Relaxed point defects in WN18 (P-3)

Each is one defect in a periodic cell, named by the atoms that it adds and removes. Nearby atoms may have rearranged, and its site needn't be the most stable one. Unless it was free, the lattice is the bulk crystal's, which may come from another functional.

Tc in place of one W atom (N108TcW5, charge +1), loosely relaxed in r2SCAN+rVV10:
114
Lattice="9.2773 0 -7.2616 -4.6387 8.0344 -7.2616 4.6387 8.0344 7.2616" pbc="T T T"
N 5.675 6.399 -8.513
N -0.251 6.912 -8.472
N 2.78 7.969 -8.548
N 5.534 9.683 -8.547
N 6.115 12.82 -8.5
N 4.587 4.314 -8.383
N 8.059 4.36 -8.405
N 5.159 5.379 -8.424
N 2.12 8.898 -8.435
N 6.67 9.786 -8.442
N 1.448 9.905 -8.367
N 7.88 9.859 -8.384
W 0.003 5.355 -7.238
Tc 9.291 5.352 -7.219
W 4.643 13.394 -7.249
N 1.412 6.202 -6.151
N 4.661 11.748 -6.171
N 6.056 14.228 -6.175
N 8.796 2.679 -6.102
N 5.874 3.696 -6.079
N 9.376 3.748 -6.132
N 7.855 6.079 -6.141
N -1.428 6.154 -6.147
N 2.619 6.279 -6.083
N 7.212 7.111 -6.114
N -2.098 7.161 -6.089
N 9.539 9.138 -6.07
N 4.118 10.668 -6.095
N 7.794 11.261 -6.057
N 1.218 11.727 -6.065
N 7.263 14.305 -6.094
N 8.291 1.656 -5.993
N 3.167 3.241 -6.044
N 3.754 6.385 -5.966
N -2.758 8.092 -5.98
N 6.571 8.055 -6.007
N 0.26 9.16 -6.041
N 3.639 9.635 -5.968
N 8.396 14.414 -5.964
N 5.486 0.933 -5.01
N 2.707 2.892 -4.983
N 5.727 4.256 -5.014
N 0.789 8.937 -4.978
N 10.099 8.985 -5.006
N -1.903 10.869 -5.003
N 7.341 10.853 -5.012
N 1.094 12.323 -5.02
N 10.425 12.287 -4.987
N 6.027 0.69 -4.024
N 2.219 2.605 -3.982
N 5.646 4.815 -4.013
N 1.282 8.66 -3.976
N 10.627 8.774 -4.006
N -2.347 10.517 -4.003
N 6.863 10.503 -4.027
N 1.031 12.913 -4.035
N 10.421 12.854 -3.986
N 8.234 3.237 -3.302
N 11.626 5.511 -3.306
N 7.965 7.307 -3.309
N 3.548 11.244 -3.263
N 7.037 13.521 -3.269
N 3.325 15.399 -3.268
N -0.994 3.238 -3.21
N 2.323 5.564 -3.216
N -1.354 7.266 -3.203
N 8.174 3.794 -2.297
N 11.176 5.178 -2.301
N 8.479 7.086 -2.303
N 3.512 11.815 -2.265
N 6.562 13.201 -2.272
N 3.838 15.146 -2.271
N -1.059 3.797 -2.207
N 1.883 5.212 -2.214
N -0.817 7.05 -2.21
N 0.895 1.695 -1.265
N 5.632 6.421 -1.278
N 12.031 7.982 -1.272
N 5.512 9.675 -1.301
N 0.994 14.486 -1.298
N 2.035 1.766 -1.166
N 8.052 4.354 -1.232
N 1.484 4.779 -1.152
N 5.148 5.388 -1.178
N -0.231 6.91 -1.156
N 9.028 6.918 -1.239
N 2.72 7.96 -1.243
N 2.087 8.911 -1.156
N 11.374 8.915 -1.173
N 6.646 9.78 -1.181
N 3.412 12.389 -1.204
N 6.114 12.822 -1.214
N 0.514 13.454 -1.181
N 3.243 1.811 -1.112
N 4.6 4.307 -1.128
N 1.444 9.936 -1.115
N 7.854 9.857 -1.105
N 10.708 9.927 -1.123
N -0.029 12.371 -1.11
W 4.65 2.667 -0.037
W 0 10.731 -0.041
W 9.258 10.703 -0.039
N 1.358 6.232 1.125
N 7.854 6.158 1.088
N 4.67 11.751 1.117
N 3.149 3.247 1.196
N 2.572 6.282 1.164
N 7.186 7.166 1.159
N 9.549 9.158 1.205
N 4.126 10.67 1.179
N 1.219 11.716 1.212
N 3.708 6.375 1.281
N 6.526 8.095 1.28
N 3.644 9.637 1.291

Tc in place of one W atom (N108TcW5, charge -1, atomic moments summing to 1.8 μB), loosely relaxed in r2SCAN+rVV10:
114
Lattice="9.2773 0 -7.2616 -4.6387 8.0344 -7.2616 4.6387 8.0344 7.2616" pbc="T T T"
N 5.613 6.457 -8.568
N 5.541 9.686 -8.569
N -0.257 6.915 -8.468
N 2.734 7.969 -8.507
N 6.126 12.837 -8.49
N 4.606 4.335 -8.374
N 7.988 4.336 -8.437
N 5.141 5.421 -8.445
N 2.08 8.906 -8.417
N 6.675 9.785 -8.444
N 1.419 9.919 -8.379
N 7.881 9.856 -8.367
W 4.644 2.697 -7.293
W 4.644 13.389 -7.261
Tc 9.264 5.339 -7.245
W 0.006 5.354 -7.224
N 4.688 11.752 -6.165
N 6.041 14.252 -6.17
N 8.224 1.638 -6.065
N 8.762 2.657 -6.128
N 3.154 3.251 -6.055
N 5.851 3.698 -6.053
N 9.392 3.688 -6.12
N -1.43 6.149 -6.146
N 1.409 6.204 -6.147
N 7.85 6.154 -6.106
N 2.615 6.278 -6.06
N -2.095 7.159 -6.071
N 7.202 7.17 -6.131
N 6.566 8.131 -6.065
N 0.264 9.141 -6.061
N 4.14 10.673 -6.1
N 7.807 11.275 -6.051
N 1.226 11.716 -6.06
N 7.249 14.327 -6.098
N -2.749 8.091 -5.951
N 9.548 9.164 -6.037
N 3.654 9.642 -5.987
N 8.383 14.431 -5.98
N 3.749 6.382 -5.929
N 5.46 0.933 -4.998
N 2.724 2.845 -4.998
N 5.76 4.269 -4.992
N 0.824 8.975 -5.001
N 10.092 8.961 -4.978
N -1.916 10.889 -4.972
N 7.358 10.889 -4.997
N 1.117 12.3 -5.006
N 10.372 12.295 -5.008
N 5.986 0.679 -4.007
N 2.268 2.498 -4.002
N 5.729 4.834 -3.991
N 10.6 8.71 -3.978
N 1.353 8.755 -4.004
N -2.393 10.58 -3.973
N 6.882 10.565 -4.001
N 1.076 12.878 -4.013
N 10.297 12.865 -4.012
N 8.218 3.163 -3.264
N -1.029 3.275 -3.27
N 11.717 5.536 -3.259
N 7.907 7.37 -3.264
N 3.59 11.238 -3.258
N 7.024 13.554 -3.264
N 3.307 15.375 -3.262
N 2.288 5.501 -3.24
N -1.311 7.28 -3.25
N 8.172 3.747 -2.275
N -1.115 3.821 -2.254
N 11.229 5.201 -2.274
N -0.762 7.072 -2.254
N 8.439 7.116 -2.278
N 3.536 11.807 -2.26
N 6.56 13.221 -2.266
N 3.827 15.135 -2.264
N 1.87 5.143 -2.225
N 0.877 1.612 -1.324
N 5.637 6.416 -1.292
N 2.808 7.995 -1.306
N 12.026 7.984 -1.289
N 5.529 9.702 -1.271
N 1.017 14.443 -1.26
N 2.007 1.734 -1.187
N 8.062 4.338 -1.224
N 5.148 5.386 -1.178
N -0.147 6.942 -1.222
N 9.01 6.914 -1.229
N 2.134 8.911 -1.179
N 11.37 8.916 -1.177
N 6.666 9.803 -1.167
N 3.417 12.38 -1.202
N 6.123 12.826 -1.21
N 0.525 13.413 -1.163
N 3.213 1.826 -1.101
N 4.6 4.309 -1.114
N 1.518 4.716 -1.15
N 1.447 9.909 -1.103
N 7.874 9.872 -1.113
N 10.703 9.925 -1.113
N -0.028 12.336 -1.119
W 4.616 2.679 -0.026
W 0.01 10.692 -0.029
N 7.842 6.138 1.092
N 2.56 6.251 1.148
N 4.679 11.749 1.115
N 3.175 3.221 1.232
N 1.356 6.23 1.19
N 3.714 6.31 1.195
N 7.175 7.147 1.155
N 9.535 9.166 1.213
N 4.13 10.671 1.193
N 1.233 11.723 1.196
N 6.517 8.079 1.265
N 3.644 9.642 1.316

Tc in place of one W atom (N108TcW5, charge -3, atomic moments summing to 3.5 μB), loosely relaxed in r2SCAN+rVV10:
114
Lattice="9.2773 0 -7.2616 -4.6387 8.0344 -7.2616 4.6387 8.0344 7.2616" pbc="T T T"
N 5.592 6.473 -8.578
N 5.535 9.676 -8.568
N 7.935 4.392 -8.48
N -0.257 6.914 -8.476
N 2.723 7.967 -8.51
N 6.142 12.838 -8.479
N 4.609 4.34 -8.372
N 5.131 5.433 -8.446
N 2.068 8.906 -8.424
N 6.67 9.779 -8.442
N 1.402 9.914 -8.395
N 7.874 9.86 -8.372
W 4.643 2.701 -7.291
W 4.649 13.385 -7.251
W 0.01 5.354 -7.218
N 8.221 1.656 -6.067
N 8.782 2.67 -6.113
N 3.13 3.24 -6.065
N 9.413 3.694 -6.089
N 7.773 6.081 -6.101
N -1.416 6.16 -6.136
N 1.411 6.208 -6.142
N 2.617 6.279 -6.064
N 7.193 7.134 -6.119
N -2.084 7.167 -6.068
N 6.584 8.119 -6.066
N 0.269 9.134 -6.064
N 4.142 10.668 -6.096
N 7.798 11.277 -6.055
N 1.23 11.719 -6.066
N 4.689 11.747 -6.148
N 6.045 14.245 -6.148
N 7.251 14.328 -6.09
N 5.829 3.695 -6.038
N 9.554 9.172 -6.027
N 3.651 9.637 -5.991
N 8.387 14.436 -5.972
N 3.752 6.378 -5.929
N -2.734 8.104 -5.941
N 5.453 0.929 -4.999
N 2.721 2.828 -5.004
N 5.753 4.253 -4.971
N 0.828 8.986 -5.003
N 10.081 8.966 -4.962
N -1.917 10.894 -4.958
N 7.355 10.892 -4.999
N 1.124 12.294 -5.009
N 10.365 12.302 -5.011
N 5.976 0.679 -4.005
N 2.281 2.47 -4.003
N 5.735 4.808 -3.964
N 10.576 8.711 -3.956
N 1.361 8.784 -4.003
N -2.388 10.592 -3.953
N 6.881 10.571 -4.001
N 1.088 12.865 -4.01
N 10.282 12.865 -4.011
N -1.049 3.262 -3.273
N 2.338 5.494 -3.275
N 11.717 5.532 -3.257
N -1.298 7.317 -3.27
N 7.906 7.361 -3.258
N 3.593 11.238 -3.261
N 7.021 13.543 -3.269
N 3.307 15.363 -3.272
N 8.212 3.149 -3.247
N 8.172 3.736 -2.258
N -1.147 3.83 -2.266
N 1.902 5.122 -2.267
N 11.232 5.198 -2.269
N -0.748 7.119 -2.268
N 8.44 7.11 -2.271
N 3.539 11.806 -2.259
N 6.561 13.215 -2.265
N 3.829 15.128 -2.272
N 0.872 1.582 -1.337
N 5.645 6.416 -1.287
N 2.825 7.999 -1.326
N 12.021 7.983 -1.285
N 5.53 9.695 -1.277
N 1.998 1.72 -1.186
N 8.062 4.325 -1.206
N 1.52 4.669 -1.218
N 5.149 5.39 -1.173
N 9.009 6.914 -1.221
N -0.154 7.009 -1.226
N 2.142 8.908 -1.186
N 11.369 8.918 -1.171
N 6.668 9.798 -1.173
N 3.417 12.371 -1.199
N 6.14 12.826 -1.202
N 0.529 13.406 -1.164
N 1.029 14.435 -1.249
N 3.204 1.828 -1.099
N 4.599 4.315 -1.114
N 1.443 9.897 -1.105
N 7.874 9.875 -1.127
N 10.701 9.924 -1.111
N -0.026 12.332 -1.134
W 4.604 2.681 -0.021
Tc 0.011 5.361 -0.013
W 0.01 10.684 -0.025
N 7.852 6.146 1.112
N 2.59 6.283 1.148
N 4.671 11.747 1.119
N 3.166 3.214 1.24
N 1.388 6.306 1.162
N 3.748 6.318 1.205
N 7.177 7.149 1.164
N 9.529 9.156 1.21
N 4.121 10.672 1.192
N 1.233 11.742 1.188
N 6.517 8.081 1.271
N 3.628 9.643 1.312

Tc in place of one W atom (N108TcW5, charge -2, atomic moments summing to 2.6 μB), loosely relaxed in r2SCAN+rVV10:
114
Lattice="9.2773 0 -7.2616 -4.6387 8.0344 -7.2616 4.6387 8.0344 7.2616" pbc="T T T"
N 5.594 6.475 -8.581
N 5.54 9.672 -8.566
N 7.943 4.388 -8.462
N -0.257 6.913 -8.466
N 2.726 7.966 -8.503
N 6.126 12.834 -8.498
N 4.609 4.345 -8.361
N 5.134 5.437 -8.445
N 2.071 8.903 -8.42
N 6.674 9.771 -8.442
N 7.879 9.846 -8.367
N 1.407 9.914 -8.39
W 4.652 2.708 -7.289
W 4.645 13.388 -7.268
W 0.006 5.351 -7.212
N 4.693 11.752 -6.166
N 6.042 14.252 -6.175
N 8.231 1.659 -6.067
N 8.789 2.674 -6.105
N 3.138 3.248 -6.062
N 9.417 3.7 -6.073
N -1.424 6.145 -6.142
N 7.775 6.079 -6.089
N 1.41 6.2 -6.147
N 2.616 6.274 -6.054
N 7.188 7.128 -6.116
N -2.09 7.154 -6.061
N 6.572 8.109 -6.073
N 0.262 9.13 -6.064
N 4.144 10.673 -6.104
N 7.804 11.278 -6.058
N 1.23 11.707 -6.072
N 7.248 14.33 -6.104
N 5.836 3.691 -6.035
N 9.547 9.169 -6.023
N 3.655 9.643 -5.994
N 8.383 14.436 -5.984
N 3.748 6.377 -5.917
N -2.744 8.086 -5.936
N 5.451 0.927 -5.007
N 2.724 2.829 -5.005
N 5.757 4.255 -4.971
N 0.826 8.98 -5.004
N 10.082 8.963 -4.96
N -1.916 10.897 -4.959
N 7.356 10.892 -5.004
N 1.124 12.29 -5.019
N 10.363 12.298 -5.013
N 5.974 0.673 -4.014
N 2.282 2.465 -4.008
N 5.734 4.813 -3.967
N 10.581 8.712 -3.956
N 1.36 8.778 -4.006
N -2.39 10.593 -3.957
N 6.881 10.571 -4.006
N 1.086 12.867 -4.024
N 10.274 12.865 -4.017
N 8.214 3.143 -3.252
N -1.035 3.299 -3.276
N 2.307 5.492 -3.273
N 11.728 5.544 -3.258
N -1.298 7.297 -3.262
N 7.895 7.373 -3.261
N 3.594 11.24 -3.256
N 7.011 13.556 -3.264
N 3.307 15.363 -3.262
N 8.171 3.735 -2.267
N -1.136 3.847 -2.259
N 1.887 5.123 -2.257
N 11.235 5.204 -2.277
N -0.746 7.104 -2.26
N 8.433 7.116 -2.278
N 3.539 11.807 -2.256
N 6.552 13.22 -2.264
N 3.827 15.127 -2.263
N 0.868 1.591 -1.331
N 5.633 6.417 -1.294
N 2.827 7.993 -1.325
N 12.031 7.996 -1.285
N 5.534 9.705 -1.266
N 1.024 14.431 -1.255
N 1.995 1.724 -1.184
N 8.062 4.335 -1.22
N 1.521 4.674 -1.2
N 5.142 5.389 -1.18
N 9.012 6.911 -1.234
N -0.151 6.999 -1.217
N 2.146 8.901 -1.184
N 11.377 8.929 -1.171
N 6.672 9.807 -1.167
N 3.418 12.376 -1.197
N 6.122 12.823 -1.207
N 0.529 13.401 -1.166
N 3.201 1.826 -1.09
N 4.594 4.311 -1.115
N 1.451 9.893 -1.095
N 7.879 9.88 -1.121
N 10.711 9.937 -1.109
N -0.025 12.325 -1.131
W 4.602 2.678 -0.026
Tc 0.009 5.361 0.002
W 0.012 10.677 -0.025
N 7.844 6.135 1.091
N 2.59 6.288 1.149
N 4.679 11.747 1.121
N 3.176 3.223 1.243
N 1.388 6.307 1.176
N 3.748 6.325 1.193
N 7.175 7.144 1.151
N 9.527 9.16 1.204
N 4.13 10.671 1.206
N 1.238 11.73 1.191
N 6.517 8.075 1.259
N 3.642 9.642 1.334

Tc in place of one W atom (N108TcW5, atomic moments summing to 0.9 μB), loosely relaxed in r2SCAN+rVV10:
114
Lattice="9.2773 0 -7.2616 -4.6387 8.0344 -7.2616 4.6387 8.0344 7.2616" pbc="T T T"
N 5.531 9.689 -8.572
N 5.647 6.409 -8.544
N -0.246 6.915 -8.493
N 2.764 7.966 -8.537
N 6.12 12.824 -8.499
N 4.598 4.305 -8.386
N 8.066 4.307 -8.362
N 5.154 5.38 -8.44
N 2.11 8.9 -8.431
N 6.665 9.796 -8.448
N 1.446 9.912 -8.373
N 7.872 9.874 -8.371
W 0.006 5.356 -7.256
W 4.645 13.387 -7.26
Tc 9.282 5.357 -7.193
N -1.428 6.148 -6.172
N 1.409 6.2 -6.173
N 4.679 11.75 -6.17
N 6.047 14.24 -6.177
N 8.256 1.658 -6.064
N 8.764 2.689 -6.104
N 3.15 3.237 -6.06
N 5.852 3.694 -6.067
N 7.879 6.131 -6.054
N 2.614 6.275 -6.085
N 7.22 7.145 -6.114
N -2.094 7.157 -6.093
N 6.573 8.094 -6.077
N 0.267 9.144 -6.057
N 9.545 9.159 -6.058
N 4.132 10.671 -6.101
N 1.223 11.711 -6.054
N 7.254 14.315 -6.1
N 9.322 3.763 -6.046
N 3.748 6.381 -5.951
N -2.752 8.087 -5.968
N 3.647 9.64 -5.981
N 7.805 11.278 -6.044
N 8.388 14.42 -5.975
N 5.469 0.925 -5.001
N 2.709 2.87 -4.996
N 5.729 4.254 -5.002
N 0.805 8.949 -4.992
N 10.095 8.984 -4.995
N -1.905 10.868 -4.994
N 7.345 10.875 -5.001
N 1.109 12.31 -5.009
N 10.408 12.291 -4.998
N 6.005 0.673 -4.016
N 2.24 2.562 -3.992
N 5.667 4.813 -3.999
N 1.309 8.698 -3.989
N 10.613 8.757 -3.994
N -2.358 10.531 -3.993
N 6.86 10.534 -4.015
N 1.06 12.902 -4.024
N 10.377 12.854 -3.996
N 8.196 3.171 -3.265
N 11.711 5.504 -3.273
N 7.924 7.377 -3.27
N 3.563 11.233 -3.275
N 7.041 13.53 -3.282
N 3.309 15.399 -3.278
N -0.955 3.328 -3.235
N 2.243 5.542 -3.235
N -1.28 7.209 -3.231
N 8.158 3.756 -2.276
N 11.222 5.178 -2.285
N 8.454 7.118 -2.283
N 3.52 11.808 -2.28
N 6.565 13.204 -2.287
N 3.832 15.147 -2.285
N -1.041 3.833 -2.203
N 1.849 5.214 -2.203
N -0.793 7.026 -2.203
N 0.899 1.67 -1.292
N 5.639 6.423 -1.304
N 2.736 7.978 -1.273
N 12.035 7.976 -1.298
N 5.516 9.683 -1.29
N 1.004 14.471 -1.286
N 2.036 1.763 -1.179
N 8.055 4.347 -1.225
N 5.158 5.391 -1.185
N 9.022 6.913 -1.234
N 2.086 8.916 -1.168
N 11.375 8.905 -1.182
N 6.652 9.782 -1.177
N 3.411 12.389 -1.224
N 6.116 12.816 -1.233
N 0.515 13.441 -1.174
N 3.244 1.825 -1.115
N 4.615 4.31 -1.116
N 1.524 4.83 -1.1
N -0.292 6.934 -1.104
N 1.427 9.931 -1.114
N 7.86 9.851 -1.112
N 10.704 9.911 -1.116
N -0.036 12.363 -1.112
W 4.648 2.672 -0.033
W -0.006 10.727 -0.031
W 9.268 10.703 -0.036
N 7.847 6.145 1.088
N 4.672 11.75 1.091
N 3.161 3.227 1.206
N 1.374 6.192 1.21
N 2.583 6.249 1.155
N 3.729 6.327 1.196
N 7.18 7.154 1.156
N 9.532 9.158 1.215
N 4.127 10.671 1.176
N 1.227 11.726 1.198
N 6.522 8.085 1.272
N 3.646 9.64 1.308
